Relaxed crystal structures

ThCoAl (P-62m), relaxed in PBE:
{"group": "P-62m", "cell": {"a": 6.996, "c": 4.039}, "sites": [["Th", "3g", 0.5795, 0, 0.5], ["Al", "3f", 0.2268, 0, 0], ["Co", "2c", "1/3", "2/3", 0], ["Co", "1b", 0, 0, 0.5]]}

Th2Co2Al (C2/c), relaxed in r2SCAN:
{"group": "C2/c", "cell": {"a": 9.726, "b": 5.421, "c": 7.721, "beta": 107.2}, "sites": [["Th", "8f", 0.3522, 0.1524, 0.3481], ["Co", "8f", 0.13, 0.1383, 0.0141], ["Al", "4e", 0, 0.1353, 0.25]]}

ThCoAl (Pnma), no spin, relaxed in r2SCAN:
{"group": "Pnma", "cell": {"a": 7.501, "b": 4.549, "c": 6.645}, "sites": [["Th", "4c", -0.0351, 0.25, 0.6783], ["Co", "4c", 0.1368, 0.25, 0.0662], ["Al", "4c", 0.3147, 0.25, 0.3807]]}

Th2CoNi (Amm2), relaxed in r2SCAN:
{"group": "Amm2", "cell": {"a": 4.112, "b": 3.706, "c": 11.06}, "sites": [["Th", "2a", 0, 0, 0.137], ["Co", "2a", 0, 0, 0.4083], ["Th", "2b", 0.5, 0, 0.8707], ["Ni", "2b", 0.5, 0, 0.5859]]}

ThCoGe (P4/nmm), relaxed in r2SCAN:
{"group": "P4/nmm", "origin": 2, "cell": {"a": 4.246, "c": 6.658}, "sites": [["Th", "2c", 0.25, 0.25, 0.6985], ["Co", "2a", 0.75, 0.25, 0], ["Ge", "2c", 0.25, 0.25, 0.1955]]}

ThCo2B2 (I4/mmm), relaxed in PBE:
{"group": "I4/mmm", "cell": {"a": 3.581, "c": 9.889}, "sites": [["Th", "2a", 0, 0, 0], ["Co", "4d", 0, 0.5, 0.25], ["B", "4e", 0, 0, 0.3442]]}
